Relaxed crystal structures

Na6HgBi5 (Cmmm), relaxed in r2SCAN+rVV10:
{"group": "Cmmm", "cell": {"a": 4.757, "b": 14.316, "c": 9.582}, "sites": [["Na", "4k", 0, 0, 0.2512], ["Na", "8n", 0, 0.3309, 0.2472], ["Hg", "2b", 0.5, 0, 0], ["Bi", "2c", 0.5, 0, 0.5], ["Bi", "4i", 0, 0.1611, 0], ["Bi", "4j", 0, 0.1677, 0.5]]}

CaHg2Bi (I4/mmm), relaxed in r2SCAN+rVV10:
{"group": "I4/mmm", "cell": {"a": 4.659, "c": 9.627}, "sites": [["Ca", "2a", 0, 0, 0], ["Hg", "4d", 0, 0.5, 0.25], ["Bi", "2b", 0, 0, 0.5]]}

Li6CdBi5 (P2/m), relaxed in r2SCAN+rVV10:
{"group": "P2/m", "cell": {"a": 5.222, "b": 6.68, "c": 7.821, "beta": 94.26}, "sites": [["Li", "2i", 0, 0.2622, 0], ["Li", "4o", 0.3256, 0.2476, 0.6605], ["Cd", "1d", 0.5, 0, 0], ["Bi", "1e", 0.5, 0.5, 0], ["Bi", "2m", 0.1731, 0, 0.3047], ["Bi", "2n", 0.1737, 0.5, 0.3347]]}

Cs4TlBi3 (Pmm2), relaxed in r2SCAN+rVV10:
{"group": "Pmm2", "cell": {"a": 4.799, "b": 5.991, "c": 13.922}, "sites": [["Cs", "1a", 0, 0, 0], ["Cs", "1b", 0, 0.5, 0.4785], ["Cs", "1c", 0.5, 0, 0.2679], ["Cs", "1d", 0.5, 0.5, 0.7729], ["Tl", "1a", 0, 0, 0.7012], ["Bi", "1b", 0, 0.5, 0.1952], ["Bi", "1c", 0.5, 0, 0.5647], ["Bi", "1d", 0.5, 0.5, 0.0615]]}

Cs4TlBi3 (P21/c), relaxed in r2SCAN+rVV10:
{"group": "P2_1/c", "cell": {"a": 11.322, "b": 13.881, "c": 9.284, "beta": 102.45}, "sites": [["Cs", "4e", 1.1518, 0.318, 0.2845], ["Cs", "4e", 0.3218, 0.0689, 0.1577], ["Cs", "4e", 0.3312, 0.5698, 0.2365], ["Cs", "4e", 0.8019, 0.3211, 0.1831], ["Tl", "4e", 0.4437, 0.3625, 0.0463], ["Bi", "4e", 0.5116, 0.3137, 0.3763], ["Bi", "4e", -0.0494, 0.0809, 0.086], ["Bi", "4e", 0.0613, 0.0736, 0.4092]]}

Cs4InBi3 (P21/c), no spin, relaxed in r2SCAN+rVV10:
{"group": "P2_1/c", "cell": {"a": 9.84, "b": 15.115, "c": 9.574, "beta": 91.5}, "sites": [["Cs", "4e", 1.0479, 0.3169, 0.3904], ["Cs", "4e", 0.4753, 0.0575, 0.3183], ["Cs", "4e", 0.2484, 0.5293, 0.4281], ["Cs", "4e", 0.779, 0.3482, 0.0861], ["In", "4e", 0.3301, 0.2554, 0.1341], ["Bi", "4e", 0.4918, 0.3144, 0.3917], ["Bi", "4e", 0.1095, 0.1018, 0.24], ["Bi", "4e", 0.1697, 0.086, 0.5491]]}

Cs4TlBi3 (P21/c), relaxed in r2SCAN+rVV10:
{"group": "P2_1/c", "cell": {"a": 11.012, "b": 15.023, "c": 9.738, "beta": 114.77}, "sites": [["Cs", "4e", 0.048, 0.3204, 0.3594], ["Cs", "4e", 0.5217, 0.9343, 0.3089], ["Cs", "4e", 0.2153, 0.5445, 0.4041], ["Cs", "4e", 0.7144, 0.3437, 0.9683], ["Tl", "4e", 0.307, 0.2411, 0.2406], ["Bi", "4e", 0.4678, 0.322, 0.5601], ["Bi", "4e", 0.1844, 0.0612, 0.2742], ["Bi", "4e", 0.0871, 0.0903, 0.5162]]}

Cs4TlBi3 (Pmm2), relaxed in r2SCAN:
{"group": "Pmm2", "cell": {"a": 4.903, "b": 6.025, "c": 14.18}, "sites": [["Cs", "1a", 0, 0, 0], ["Cs", "1b", 0, 0.5, 0.4786], ["Cs", "1c", 0.5, 0, 0.2683], ["Cs", "1d", 0.5, 0.5, 0.7723], ["Tl", "1a", 0, 0, 0.6991], ["Bi", "1b", 0, 0.5, 0.1926], ["Bi", "1c", 0.5, 0, 0.5665], ["Bi", "1d", 0.5, 0.5, 0.0647]]}
